Relaxed structures from a DFT study of the etch step (*O)2SiF2 + H2O(g) + H2O(g) → (*O)SiF2(OH) + *OH + H2O(g) (H2O breaking the Si-O back bond, with a second H2O as the proton's relay; once the site has reacted with 1 HF) on α-cristobalite SiO2(101) with 4.9 single silanols per nm²

They can include metastable forms, forms that only their symmetry keeps from distorting, and reference structures, such as a clean host or a free molecule. Many lattices were held, and may come from another functional. Learned potentials proposed many of the starting structures, and made any amorphous part.

A slab (2 F, 20 H, 65 O and 32 Si atoms), relaxed in r2SCAN+rVV10 with the first 40 atoms held:
119
Lattice="12.8567 0 0 -2.0524 12.6918 0 0 0 25" pbc="T T F"
H 7.08 2.814 6
H 3.353 5.987 6
H -0.375 9.16 6
H 8.755 12.333 6
H 1.73 0.184 6.474
H 10.859 3.357 6.474
H 7.132 6.53 6.474
H 3.405 9.703 6.474
O 5.86 1.102 7.332
O 2.133 4.275 7.332
O 11.262 7.448 7.332
O 7.535 10.621 7.332
Si 6.589 2.542 7.355
Si 2.862 5.715 7.355
Si -0.866 8.888 7.355
Si 8.264 12.061 7.355
Si 2.254 0.295 7.843
O 9.267 0.518 7.774
Si 11.383 3.467 7.843
O 5.539 3.691 7.774
Si 7.656 6.64 7.843
O 1.812 6.864 7.774
Si 3.929 9.813 7.843
O 10.941 10.037 7.774
O 0 2.816 7.898
O 9.129 5.989 7.898
O 5.402 9.162 7.898
O 1.675 12.335 7.898
Si 5.232 0.017 8.345
O 2.383 1.84 8.29
Si 1.505 3.19 8.345
O 11.512 5.013 8.29
Si 10.634 6.363 8.345
O 7.785 8.186 8.29
Si 6.907 9.536 8.345
O 4.058 11.358 8.29
O 7.806 2.577 8.414
O 4.078 5.75 8.414
O 0.351 8.923 8.414
O 9.481 12.096 8.414
Si 5.371 4.892 8.842
Si 9.107 1.72 8.858
O 10.406 2.678 8.865
O 6.682 5.839 8.867
Si 1.653 8.065 8.855
O 2.955 9.022 8.863
Si 10.781 11.239 8.851
O -0.772 12.193 8.868
O 5.247 0.665 9.822
O 1.49 3.818 9.829
O 10.71 6.986 9.828
O 6.957 10.154 9.839
O 5.092 4.303 10.314
O 8.947 1.156 10.373
O 1.477 7.498 10.354
O 10.574 10.673 10.351
Si 4.643 0.498 11.308
O -0.046 2.211 11.264
Si 0.799 3.603 11.265
O 9.132 5.456 11.27
Si 10.032 6.794 11.269
O 5.586 8.443 11.305
Si 6.276 9.897 11.278
O 1.893 11.74 11.41
O 9.053 8.057 11.518
O 3.531 1.642 11.597
O -0.193 4.831 11.594
O 5.159 10.995 11.637
H 5.355 11.937 11.555
Si 5.631 4.476 11.824
Si 9.335 1.479 11.92
O 7.108 3.823 11.902
Si 1.956 7.72 11.89
Si -1.764 10.91 11.868
O 3.431 7.098 12.118
O -0.281 10.326 12.053
O 9.554 3.057 12.19
O 5.799 6.022 12.243
O -1.735 12.48 12.239
O 5.872 0.691 12.326
O 10.77 0.791 12.311
Si 8.584 4.345 12.301
O 2.058 9.277 12.279
Si 12.353 1.163 12.415
O 1.96 3.593 12.388
O 11.148 6.78 12.436
Si 4.984 7.408 12.407
O 7.486 9.984 12.401
Si 1.255 10.667 12.442
Si 3.297 2.765 12.749
Si 8.827 9.094 12.72
O 4.601 3.725 12.814
Si -0.359 5.931 12.782
O 0.893 6.949 12.828
O 8.241 0.828 12.882
O 10.06 10.129 12.854
H 7.527 11.032 13.646
Si 6.733 0.859 13.702
O 8.627 5.03 13.78
O -0.239 1.814 13.885
O 5.187 8.01 13.899
O 1.304 11.227 13.958
H 8.057 12.433 14.04
O 8.469 8.341 14.114
H 0.678 1.813 14.202
O 2.97 2.111 14.197
O -0.507 5.224 14.226
H 6.095 8.03 14.227
H 1.98 11.872 14.205
F 6.947 2.319 14.338
H -0.611 4.267 14.256
H 8.886 7.488 14.289
O 7.607 11.657 14.423
H 8.263 4.495 14.493
F 5.289 0.638 14.64
H 3.7 1.627 14.613
H 6.487 11.961 14.603
O 5.306 12.272 14.664
H 4.728 11.917 15.345

A slab (2 F, 20 H, 65 O and 32 Si atoms), relaxed in r2SCAN+rVV10 with the first 40 atoms held:
119
Lattice="12.8567 0 0 -2.0524 12.6918 0 0 0 25" pbc="T T F"
H 7.08 2.814 6
H 3.353 5.987 6
H -0.375 9.16 6
H 8.755 12.333 6
H 1.73 0.184 6.474
H 10.859 3.357 6.474
H 7.132 6.53 6.474
H 3.405 9.703 6.474
O 5.86 1.102 7.332
O 2.133 4.275 7.332
O 11.262 7.448 7.332
O 7.535 10.621 7.332
Si 6.589 2.542 7.355
Si 2.862 5.715 7.355
Si -0.866 8.888 7.355
Si 8.264 12.061 7.355
Si 2.254 0.295 7.843
O 9.267 0.518 7.774
Si 11.383 3.467 7.843
O 5.539 3.691 7.774
Si 7.656 6.64 7.843
O 1.812 6.864 7.774
Si 3.929 9.813 7.843
O 10.941 10.037 7.774
O 0 2.816 7.898
O 9.129 5.989 7.898
O 5.402 9.162 7.898
O 1.675 12.335 7.898
Si 5.232 0.017 8.345
O 2.383 1.84 8.29
Si 1.505 3.19 8.345
O 11.512 5.013 8.29
Si 10.634 6.363 8.345
O 7.785 8.186 8.29
Si 6.907 9.536 8.345
O 4.058 11.358 8.29
O 7.806 2.577 8.414
O 4.078 5.75 8.414
O 0.351 8.923 8.414
O 9.481 12.096 8.414
Si 5.371 4.892 8.849
Si 10.78 11.239 8.849
Si 9.102 1.719 8.852
O 10.408 2.671 8.872
O 6.684 5.836 8.868
Si 1.653 8.064 8.856
O 2.953 9.024 8.863
O -0.771 12.193 8.867
O 5.237 0.649 9.829
O 1.546 3.874 9.801
O 10.674 6.975 9.84
O 6.979 10.173 9.819
O 5.116 4.304 10.332
O 8.901 1.151 10.368
O 1.476 7.493 10.355
O 10.579 10.681 10.352
O 0.147 2.178 11.19
Si 0.902 3.612 11.247
O 5.654 8.392 11.244
Si 6.285 9.878 11.249
Si 4.741 0.458 11.349
Si 10.067 6.786 11.32
O 9.201 5.421 11.361
O 5.074 10.897 11.52
O 1.977 11.713 11.508
H 5.227 11.846 11.453
O -0.148 4.777 11.615
O 9.1 8.041 11.637
O 3.659 1.595 11.735
Si 5.687 4.47 11.835
Si 9.468 1.412 11.858
O 7.155 3.799 11.904
Si 2.001 7.68 11.881
Si -1.718 10.906 11.855
O 3.486 7.065 12.049
O -0.25 10.268 12.001
O 10.935 0.779 12.072
O 6.093 0.634 12.24
O 9.56 2.969 12.239
O -1.591 12.47 12.239
Si 12.488 1.155 12.333
O 2.079 3.624 12.349
O 5.862 6.012 12.257
O 2.088 9.229 12.306
Si 8.627 4.29 12.354
O 11.239 6.777 12.43
Si 5.032 7.395 12.365
O 7.472 10.011 12.356
Si 1.271 10.609 12.464
Si 8.803 9.177 12.738
Si 3.376 2.783 12.804
Si -0.299 5.893 12.791
O 0.978 6.877 12.836
O 8.518 0.571 12.932
O 4.689 3.723 12.865
O 10.059 10.207 12.859
H 9.137 0.046 13.583
Si 6.701 0.595 13.748
O -0.199 1.845 13.798
O 5.183 8.039 13.845
O 8.671 4.914 13.852
O 1.238 11.13 13.995
H 0.697 1.858 14.168
O -0.471 5.189 14.235
H 6.085 8.132 14.179
O 8.443 8.541 14.195
H 8.747 11.632 14.164
O 2.957 2.202 14.261
H -0.595 4.234 14.254
H 1.863 11.816 14.258
F 7.096 2.015 14.359
F 5.192 0.54 14.513
H 8.987 7.816 14.519
O 5.203 11.93 14.483
H 8.357 4.343 14.561
O 7.967 12.032 14.576
H 3.631 1.668 14.702
H 7.374 11.301 14.798
H 4.535 11.465 14.995

A slab (2 F, 20 H, 65 O and 32 Si atoms), relaxed in r2SCAN+rVV10 with the first 40 atoms held:
119
Lattice="12.8567 0 0 -2.0524 12.6918 0 0 0 25" pbc="T T F"
H 7.08 2.814 6
H 3.353 5.987 6
H -0.375 9.16 6
H 8.755 12.333 6
H 1.73 0.184 6.474
H 10.859 3.357 6.474
H 7.132 6.53 6.474
H 3.405 9.703 6.474
O 5.86 1.102 7.332
O 2.133 4.275 7.332
O 11.262 7.448 7.332
O 7.535 10.621 7.332
Si 6.589 2.542 7.355
Si 2.862 5.715 7.355
Si -0.866 8.888 7.355
Si 8.264 12.061 7.355
Si 2.254 0.295 7.843
O 9.267 0.518 7.774
Si 11.383 3.467 7.843
O 5.539 3.691 7.774
Si 7.656 6.64 7.843
O 1.812 6.864 7.774
Si 3.929 9.813 7.843
O 10.941 10.037 7.774
O 0 2.816 7.898
O 9.129 5.989 7.898
O 5.402 9.162 7.898
O 1.675 12.335 7.898
Si 5.232 0.017 8.345
O 2.383 1.84 8.29
Si 1.505 3.19 8.345
O 11.512 5.013 8.29
Si 10.634 6.363 8.345
O 7.785 8.186 8.29
Si 6.907 9.536 8.345
O 4.058 11.358 8.29
O 7.806 2.577 8.414
O 4.078 5.75 8.414
O 0.351 8.923 8.414
O 9.481 12.096 8.414
Si 9.109 1.724 8.843
Si 5.372 4.891 8.85
Si 1.652 8.063 8.849
Si 10.78 11.24 8.847
O 10.41 2.68 8.868
O 6.683 5.839 8.868
O 2.952 9.023 8.865
O -0.771 12.191 8.867
O 1.535 3.908 9.781
O 6.932 10.153 9.836
O 5.247 0.608 9.865
O 10.665 6.951 9.851
O 8.935 1.14 10.335
O 5.136 4.293 10.332
O 1.461 7.463 10.333
O 10.567 10.665 10.341
O 0.277 2.139 11.193
Si 0.915 3.627 11.233
O 5.589 8.357 11.225
Si 4.553 0.434 11.314
O 9.251 5.298 11.343
Si 10.059 6.701 11.325
Si 6.284 9.815 11.277
O 1.781 11.682 11.37
O 3.479 1.624 11.562
O -0.186 4.742 11.611
O 9.06 7.926 11.664
O 5.166 10.916 11.698
Si 9.529 1.292 11.829
Si 5.696 4.416 11.844
Si -1.732 10.848 11.848
H 5.571 11.802 11.839
O 7.166 3.758 11.934
Si 1.99 7.638 11.853
O 11.042 0.755 11.98
O 3.459 6.996 12.032
O -0.287 10.151 11.999
O 2.124 9.202 12.238
O -1.53 12.402 12.247
Si 12.574 1.112 12.314
O 9.545 2.836 12.308
O 2.105 3.752 12.313
O 5.835 5.96 12.292
Si 8.664 4.189 12.363
O 11.219 6.729 12.449
Si 4.999 7.342 12.353
O 7.469 9.884 12.383
Si 1.236 10.54 12.385
O 5.659 0.605 12.502
O 8.597 0.304 12.715
Si 3.317 2.768 12.713
O 4.696 3.608 12.832
Si -0.309 5.859 12.792
O 0.952 6.87 12.819
Si 8.814 9.081 12.761
O 10.053 10.13 12.839
H 4.783 11.06 13.531
H 7.006 12.579 13.496
O -0.137 1.797 13.783
O 8.735 4.866 13.841
O 5.127 8.026 13.82
O 1.301 11.097 13.907
Si 6.114 0.385 14.024
H 0.774 1.853 14.124
O 2.818 2.132 14.121
O -0.436 5.156 14.24
H 6.01 8.054 14.208
O 8.502 8.466 14.239
H -0.566 4.202 14.261
O 4.579 11.585 14.331
F 7.07 1.54 14.514
H 9.037 7.722 14.536
H 2.01 10.779 14.474
H 8.664 11.551 14.515
H 3.391 1.504 14.582
H 8.545 4.295 14.591
O 7.803 11.902 14.775
F 4.869 0.6 15.004
H 7.292 11.135 15.06

A slab (2 F, 20 H, 65 O and 32 Si atoms), relaxed in r2SCAN+rVV10 with the first 40 atoms held:
119
Lattice="12.8567 0 0 -2.0524 12.6918 0 0 0 25" pbc="T T F"
H 7.08 2.814 6
H 3.353 5.987 6
H -0.375 9.16 6
H 8.755 12.333 6
H 1.73 0.184 6.474
H 10.859 3.357 6.474
H 7.132 6.53 6.474
H 3.405 9.703 6.474
O 5.86 1.102 7.332
O 2.133 4.275 7.332
O 11.262 7.448 7.332
O 7.535 10.621 7.332
Si 6.589 2.542 7.355
Si 2.862 5.715 7.355
Si -0.866 8.888 7.355
Si 8.264 12.061 7.355
Si 2.254 0.295 7.843
O 9.267 0.518 7.774
Si 11.383 3.467 7.843
O 5.539 3.691 7.774
Si 7.656 6.64 7.843
O 1.812 6.864 7.774
Si 3.929 9.813 7.843
O 10.941 10.037 7.774
O 0 2.816 7.898
O 9.129 5.989 7.898
O 5.402 9.162 7.898
O 1.675 12.335 7.898
Si 5.232 0.017 8.345
O 2.383 1.84 8.29
Si 1.505 3.19 8.345
O 11.512 5.013 8.29
Si 10.634 6.363 8.345
O 7.785 8.186 8.29
Si 6.907 9.536 8.345
O 4.058 11.358 8.29
O 7.806 2.577 8.414
O 4.078 5.75 8.414
O 0.351 8.923 8.414
O 9.481 12.096 8.414
Si 9.109 1.721 8.848
Si 1.651 8.062 8.848
O 10.408 2.675 8.866
Si 5.379 4.893 8.851
O 6.678 5.851 8.862
O 2.95 9.023 8.865
Si 10.78 11.238 8.854
O -0.77 12.19 8.864
O 1.519 3.893 9.788
O 10.657 7.044 9.807
O 6.949 10.16 9.825
O 5.233 0.595 9.869
O 8.931 1.124 10.35
O 5.205 4.297 10.342
O 1.466 7.435 10.325
O 10.57 10.685 10.354
H 5.365 12.015 10.894
O 0.085 2.257 11.221
Si 0.833 3.693 11.225
O 9.042 5.555 11.222
Si 9.938 6.902 11.239
O 5.413 8.615 11.346
Si 6.217 10.017 11.259
Si 4.571 0.546 11.351
O 5.16 11.235 11.424
O -0.216 4.886 11.523
O 8.991 8.171 11.538
O 3.538 1.776 11.561
O 1.746 11.839 11.558
Si 9.451 1.529 11.843
Si 5.671 4.561 11.874
Si 1.916 7.697 11.857
Si 11.055 10.944 11.881
O 9.603 3.126 11.996
O 2.039 9.278 12.131
O -0.343 10.302 12.103
O 10.885 0.883 12.173
O 7.142 3.945 12.151
O 5.8 6.144 12.165
O 3.38 7.086 12.159
O -1.661 12.518 12.208
O 2.001 3.791 12.332
Si 8.679 4.415 12.317
Si 12.452 1.219 12.374
O 11.086 6.853 12.383
Si 4.926 7.479 12.391
O 7.368 10.085 12.394
O 5.74 0.758 12.452
Si 1.199 10.615 12.468
Si 3.288 2.89 12.733
Si -0.446 5.977 12.703
Si 8.704 9.238 12.728
O 4.6 3.839 12.841
O 0.833 6.964 12.815
O 8.37 0.93 12.87
O 9.976 10.232 12.86
Si 6.921 0.763 13.52
O -0.119 1.896 13.826
O 8.962 4.98 13.813
O 5.121 8.019 13.922
O 1.381 10.923 14.049
H 0.817 1.917 14.101
O 2.839 2.23 14.132
H 9.888 4.97 14.102
O -0.805 5.218 14.1
O 8.338 8.463 14.115
H 6.038 8.153 14.208
H -0.384 4.366 14.273
H 8.829 7.665 14.338
F 4.9 12.107 14.35
F 6.708 1.931 14.548
H 2.11 10.385 14.491
H 3.43 1.605 14.636
H 3.91 9.116 14.834
H 1.817 12.304 14.917
H 4.014 10.611 15.132
O 3.42 9.855 15.239
O 4.288 0.422 15.295
H 4.253 0.339 16.252

A slab (2 F, 20 H, 65 O and 32 Si atoms), relaxed in r2SCAN+rVV10 with the first 40 atoms held:
119
Lattice="12.8567 0 0 -2.0524 12.6918 0 0 0 25" pbc="T T F"
H 7.08 2.814 6
H 3.353 5.987 6
H -0.375 9.16 6
H 8.755 12.333 6
H 1.73 0.184 6.474
H 10.859 3.357 6.474
H 7.132 6.53 6.474
H 3.405 9.703 6.474
O 5.86 1.102 7.332
O 2.133 4.275 7.332
O 11.262 7.448 7.332
O 7.535 10.621 7.332
Si 6.589 2.542 7.355
Si 2.862 5.715 7.355
Si -0.866 8.888 7.355
Si 8.264 12.061 7.355
Si 2.254 0.295 7.843
O 9.267 0.518 7.774
Si 11.383 3.467 7.843
O 5.539 3.691 7.774
Si 7.656 6.64 7.843
O 1.812 6.864 7.774
Si 3.929 9.813 7.843
O 10.941 10.037 7.774
O 0 2.816 7.898
O 9.129 5.989 7.898
O 5.402 9.162 7.898
O 1.675 12.335 7.898
Si 5.232 0.017 8.345
O 2.383 1.84 8.29
Si 1.505 3.19 8.345
O 11.512 5.013 8.29
Si 10.634 6.363 8.345
O 7.785 8.186 8.29
Si 6.907 9.536 8.345
O 4.058 11.358 8.29
O 7.806 2.577 8.414
O 4.078 5.75 8.414
O 0.351 8.923 8.414
O 9.481 12.096 8.414
Si 1.649 8.06 8.844
Si 9.109 1.72 8.851
O 10.408 2.675 8.867
Si 5.379 4.893 8.854
O 6.679 5.85 8.862
O 2.95 9.021 8.865
Si 10.78 11.239 8.854
O -0.77 12.191 8.864
O 1.527 3.899 9.785
O 10.656 7.044 9.809
O 6.956 10.157 9.825
O 5.224 0.598 9.865
O 1.451 7.412 10.31
O 8.927 1.128 10.355
O 5.209 4.315 10.353
O 10.58 10.689 10.357
H 5.394 12.037 10.88
O 0.092 2.271 11.218
Si 0.843 3.705 11.223
O 9.062 5.551 11.237
Si 9.947 6.905 11.246
Si 6.23 10.037 11.263
Si 4.595 0.579 11.361
O 5.421 8.639 11.375
O 5.174 11.257 11.404
O -0.202 4.905 11.517
O 9 8.172 11.55
O 3.555 1.806 11.563
O 1.767 11.882 11.623
Si 1.917 7.703 11.829
Si 9.451 1.516 11.854
Si 5.673 4.584 11.886
Si 11.072 10.955 11.88
O 9.591 3.114 12.022
O 3.377 7.084 12.135
O 2.046 9.289 12.053
O -0.322 10.319 12.102
O 10.898 0.886 12.158
O 7.14 3.966 12.167
O 5.801 6.168 12.184
O -1.646 12.531 12.204
O 2.005 3.81 12.335
Si 8.683 4.416 12.332
O 5.791 0.824 12.416
Si 12.461 1.229 12.368
O 11.101 6.863 12.386
Si 4.914 7.496 12.398
O 7.39 10.108 12.389
Si 1.226 10.616 12.464
Si 3.293 2.91 12.739
Si -0.431 5.989 12.7
Si 8.719 9.252 12.732
O 0.844 6.992 12.824
O 8.398 0.886 12.887
O 4.598 3.869 12.856
O 9.997 10.24 12.86
Si 6.936 0.71 13.522
O -0.116 1.911 13.82
O 8.966 4.989 13.827
O 5.024 8.032 13.939
H 0.819 1.925 14.1
O 2.837 2.244 14.133
H 9.889 4.974 14.12
O -0.756 5.225 14.104
O 8.354 8.49 14.124
O 1.444 10.85 14.056
H -0.386 4.341 14.228
H 8.803 7.663 14.326
H 5.905 8.276 14.256
F 4.847 12.027 14.285
H 1.839 10.056 14.517
H 3.424 1.593 14.607
F 6.761 1.854 14.591
H 3.445 8.523 14.825
H 1.989 12.224 14.862
O 4.351 0.423 15.149
H 2.05 7.912 15.078
O 2.556 8.726 15.173
H 4.707 0.344 16.037

A slab (2 F, 20 H, 65 O and 32 Si atoms), relaxed in r2SCAN+rVV10 with the first 40 atoms held:
119
Lattice="12.8567 0 0 -2.0524 12.6918 0 0 0 25" pbc="T T F"
H 7.08 2.814 6
H 3.353 5.987 6
H -0.375 9.16 6
H 8.755 12.333 6
H 1.73 0.184 6.474
H 10.859 3.357 6.474
H 7.132 6.53 6.474
H 3.405 9.703 6.474
O 5.86 1.102 7.332
O 2.133 4.275 7.332
O 11.262 7.448 7.332
O 7.535 10.621 7.332
Si 6.589 2.542 7.355
Si 2.862 5.715 7.355
Si -0.866 8.888 7.355
Si 8.264 12.061 7.355
Si 2.254 0.295 7.843
O 9.267 0.518 7.774
Si 11.383 3.467 7.843
O 5.539 3.691 7.774
Si 7.656 6.64 7.843
O 1.812 6.864 7.774
Si 3.929 9.813 7.843
O 10.941 10.037 7.774
O 0 2.816 7.898
O 9.129 5.989 7.898
O 5.402 9.162 7.898
O 1.675 12.335 7.898
Si 5.232 0.017 8.345
O 2.383 1.84 8.29
Si 1.505 3.19 8.345
O 11.512 5.013 8.29
Si 10.634 6.363 8.345
O 7.785 8.186 8.29
Si 6.907 9.536 8.345
O 4.058 11.358 8.29
O 7.806 2.577 8.414
O 4.078 5.75 8.414
O 0.351 8.923 8.414
O 9.481 12.096 8.414
Si 9.109 1.72 8.848
Si 10.781 11.24 8.844
O 10.407 2.675 8.867
Si 5.378 4.892 8.852
O 6.68 5.846 8.863
Si 1.647 8.063 8.852
O 2.95 9.023 8.866
O -0.769 12.191 8.863
O 1.548 3.9 9.784
O 10.632 7.039 9.813
O 6.957 10.127 9.84
O 5.246 0.603 9.86
O 8.936 1.111 10.348
O 5.206 4.278 10.337
O 1.423 7.483 10.34
O 10.575 10.676 10.335
H 5.432 11.943 10.778
O 0.125 2.244 11.187
Si 0.873 3.678 11.221
O 9.093 5.535 11.285
Si 9.969 6.902 11.276
Si 6.281 9.993 11.31
Si 4.631 0.536 11.355
O 5.43 8.625 11.425
O -0.182 4.859 11.529
O 5.275 11.269 11.451
O 3.56 1.722 11.598
O 9.025 8.153 11.631
O 1.882 11.792 11.588
Si 9.501 1.475 11.834
Si -1.742 10.946 11.835
Si 5.686 4.536 11.864
Si 1.943 7.666 11.863
O 9.629 3.075 12.006
O 3.412 7.033 12.022
O -0.28 10.275 11.999
O 10.949 0.84 12.115
O 7.157 3.901 12.128
O -1.559 12.52 12.149
O 5.833 6.113 12.161
Si 12.512 1.194 12.333
O 2.036 3.754 12.334
Si 8.693 4.355 12.309
O 2.064 9.23 12.256
O 5.83 0.796 12.407
O 11.154 6.844 12.375
Si 4.931 7.44 12.413
O 7.441 10.05 12.431
Si 1.236 10.596 12.448
Si -0.406 5.946 12.711
Si 3.317 2.855 12.754
O 4.634 3.801 12.846
O 0.893 6.906 12.84
Si 8.805 9.257 12.817
O 10.061 10.282 12.848
O 8.47 0.855 12.904
Si 7.003 0.583 13.463
O -0.084 1.86 13.794
O 8.916 4.852 13.856
O 5.059 7.89 13.954
O 1.295 11.07 14.016
H 0.845 1.874 14.092
H 9.838 5.014 14.118
O -0.795 5.179 14.098
O 2.867 2.212 14.159
F 4.84 11.884 14.188
H -0.396 4.314 14.257
O 8.766 8.618 14.286
H 5.702 7.381 14.48
F 6.754 1.626 14.637
H 8.102 7.965 14.57
H 3.441 1.603 14.703
H 7.725 5.847 14.742
H 0.955 10.436 14.655
H 2.084 12.37 15.043
O 7.168 6.539 15.161
O 4.223 0.492 15.572
H 5.165 0.672 15.665
H 7.238 6.4 16.111

A slab (2 F, 20 H, 65 O and 32 Si atoms), relaxed in r2SCAN+rVV10 with the first 40 atoms held:
119
Lattice="12.8567 0 0 -2.0524 12.6918 0 0 0 25" pbc="T T F"
H 7.08 2.814 6
H 3.353 5.987 6
H -0.375 9.16 6
H 8.755 12.333 6
H 1.73 0.184 6.474
H 10.859 3.357 6.474
H 7.132 6.53 6.474
H 3.405 9.703 6.474
O 5.86 1.102 7.332
O 2.133 4.275 7.332
O 11.262 7.448 7.332
O 7.535 10.621 7.332
Si 6.589 2.542 7.355
Si 2.862 5.715 7.355
Si -0.866 8.888 7.355
Si 8.264 12.061 7.355
Si 2.254 0.295 7.843
O 9.267 0.518 7.774
Si 11.383 3.467 7.843
O 5.539 3.691 7.774
Si 7.656 6.64 7.843
O 1.812 6.864 7.774
Si 3.929 9.813 7.843
O 10.941 10.037 7.774
O 0 2.816 7.898
O 9.129 5.989 7.898
O 5.402 9.162 7.898
O 1.675 12.335 7.898
Si 5.232 0.017 8.345
O 2.383 1.84 8.29
Si 1.505 3.19 8.345
O 11.512 5.013 8.29
Si 10.634 6.363 8.345
O 7.785 8.186 8.29
Si 6.907 9.536 8.345
O 4.058 11.358 8.29
O 7.806 2.577 8.414
O 4.078 5.75 8.414
O 0.351 8.923 8.414
O 9.481 12.096 8.414
Si 9.106 1.722 8.852
O 10.408 2.674 8.868
Si 5.378 4.895 8.857
O 6.681 5.849 8.862
Si 1.644 8.063 8.85
O 2.953 9.015 8.865
Si 10.783 11.239 8.851
O -0.772 12.194 8.863
O 5.29 0.623 9.848
O 1.519 3.847 9.814
O 10.658 7.03 9.811
O 6.962 10.109 9.848
O 1.378 7.487 10.331
O 8.902 1.136 10.352
O 5.194 4.335 10.36
O 10.598 10.678 10.352
H 5.406 11.923 10.788
O 0.005 2.218 11.212
Si 0.812 3.622 11.241
O 9.09 5.456 11.2
Si 9.948 6.829 11.238
Si 4.576 0.476 11.291
Si 6.241 9.957 11.29
O 1.788 11.73 11.34
O 5.427 8.572 11.422
O 5.209 11.207 11.406
O 3.504 1.676 11.5
O -0.203 4.84 11.547
O 8.969 8.074 11.552
Si 9.375 1.457 11.882
Si 5.628 4.562 11.908
Si 1.884 7.675 11.857
Si 11.075 10.937 11.881
O 3.34 7.006 11.993
O 9.525 3.044 12.142
O -0.314 10.329 12.136
O 10.821 0.813 12.169
O 7.105 3.957 12.174
O 2.034 9.24 12.236
O -1.69 12.509 12.228
Si 8.648 4.387 12.343
O 5.725 6.121 12.308
Si 12.376 1.185 12.372
O 1.959 3.635 12.381
O 11.09 6.803 12.383
O 7.398 10.007 12.43
Si 1.246 10.636 12.411
O 5.662 0.674 12.466
Si 4.823 7.465 12.451
Si 3.287 2.763 12.693
Si -0.444 5.932 12.722
Si 8.755 9.174 12.721
O 8.278 0.789 12.843
O 4.565 3.745 12.817
O 0.827 6.925 12.831
O 10.006 10.185 12.832
Si 6.871 0.436 13.499
O -0.22 1.88 13.824
O 8.918 5.067 13.802
O 1.466 11.233 13.912
O 4.731 8.004 13.957
H 0.692 1.823 14.146
O 2.919 2.017 14.095
H 9.837 5.033 14.113
O -0.811 5.173 14.117
H 8.666 7.434 14.146
F 4.664 11.668 14.081
O 8.574 8.397 14.155
H -0.449 4.288 14.256
H 3.447 1.262 14.375
H 5.373 8.586 14.412
H 2.275 10.954 14.354
F 6.594 1.408 14.711
H 7.302 9.049 15.17
O 7.061 12.322 15.372
O 6.467 9.445 15.502
H 6.805 11.388 15.453
H 7.048 12.662 16.271
H 6.329 9.07 16.378

A slab (2 F, 18 H, 64 O and 32 Si atoms), relaxed in r2SCAN+rVV10 with the first 40 atoms held:
116
Lattice="12.8567 0 0 -2.0524 12.6918 0 0 0 25" pbc="T T F"
H 7.08 2.814 6
H 3.353 5.987 6
H -0.375 9.16 6
H 8.755 12.333 6
H 1.73 0.184 6.474
H 10.859 3.357 6.474
H 7.132 6.53 6.474
H 3.405 9.703 6.474
O 5.86 1.102 7.332
O 2.133 4.275 7.332
O 11.262 7.448 7.332
O 7.535 10.621 7.332
Si 6.589 2.542 7.355
Si 2.862 5.715 7.355
Si -0.866 8.888 7.355
Si 8.264 12.061 7.355
Si 2.254 0.295 7.843
O 9.267 0.518 7.774
Si 11.383 3.467 7.843
O 5.539 3.691 7.774
Si 7.656 6.64 7.843
O 1.812 6.864 7.774
Si 3.929 9.813 7.843
O 10.941 10.037 7.774
O 0 2.816 7.898
O 9.129 5.989 7.898
O 5.402 9.162 7.898
O 1.675 12.335 7.898
Si 5.232 0.017 8.345
O 2.383 1.84 8.29
Si 1.505 3.19 8.345
O 11.512 5.013 8.29
Si 10.634 6.363 8.345
O 7.785 8.186 8.29
Si 6.907 9.536 8.345
O 4.058 11.358 8.29
O 7.806 2.577 8.414
O 4.078 5.75 8.414
O 0.351 8.923 8.414
O 9.481 12.096 8.414
Si 5.371 4.889 8.847
Si 1.653 8.066 8.85
Si 9.104 1.716 8.854
O 10.407 2.674 8.866
O 6.682 5.837 8.869
O 2.958 9.024 8.873
Si 10.78 11.239 8.851
O -0.772 12.192 8.865
O 5.277 0.652 9.825
O 1.545 3.864 9.81
O 10.674 7 9.829
O 6.9 10.16 9.834
O 5.114 4.289 10.328
O 10.582 10.665 10.348
O 8.924 1.129 10.351
O 1.479 7.498 10.352
O 1.791 11.612 11.166
Si 4.596 0.358 11.253
O 0.246 2.184 11.303
Si 0.975 3.626 11.298
O 9.23 5.42 11.332
Si 10.067 6.803 11.309
O 5.739 8.255 11.25
Si 6.276 9.788 11.277
O 3.514 1.51 11.581
O 9.081 8.036 11.645
H 4.163 10.297 11.65
O 5.012 10.764 11.635
O -0.052 4.809 11.681
Si 9.53 1.385 11.828
O 7.219 3.761 11.836
Si 5.722 4.362 11.821
Si 2.033 7.694 11.862
Si -1.74 10.869 11.864
O 10.996 0.738 11.973
O 3.503 7.058 12.025
O -0.285 10.175 12.033
O 9.659 2.963 12.164
O 2.179 9.276 12.228
O -1.536 12.428 12.231
Si 8.692 4.254 12.303
Si 1.242 10.599 12.31
H 4.405 12.478 12.276
O 5.707 0.39 12.436
Si 12.518 1.105 12.363
O 2.211 3.669 12.351
O 5.804 5.875 12.358
O 11.251 6.781 12.407
Si 5.057 7.304 12.386
O 7.451 10 12.364
Si 3.397 2.643 12.732
O 4.808 3.454 12.821
Si -0.265 5.957 12.813
Si 8.782 9.17 12.765
O 8.54 0.665 12.893
O 0.993 6.973 12.854
O 10.056 10.165 12.861
O 8.715 4.838 13.819
O 5.168 8.004 13.839
O 1.362 11.316 13.772
O 12.577 1.714 13.863
H 6.335 2.42 13.944
O 3.01 1.943 14.147
H 3.208 1 14.227
H 6.05 8.175 14.194
O 8.406 8.487 14.192
H 2.208 11.229 14.224
H 0.592 1.845 14.258
O -0.388 5.333 14.296
Si 7.981 0.963 14.373
H 11.857 4.605 14.435
O 7.125 2.327 14.497
H 8.284 4.266 14.469
H 8.956 7.767 14.514
F 5.118 12.386 14.835
F 9.183 1.154 15.369
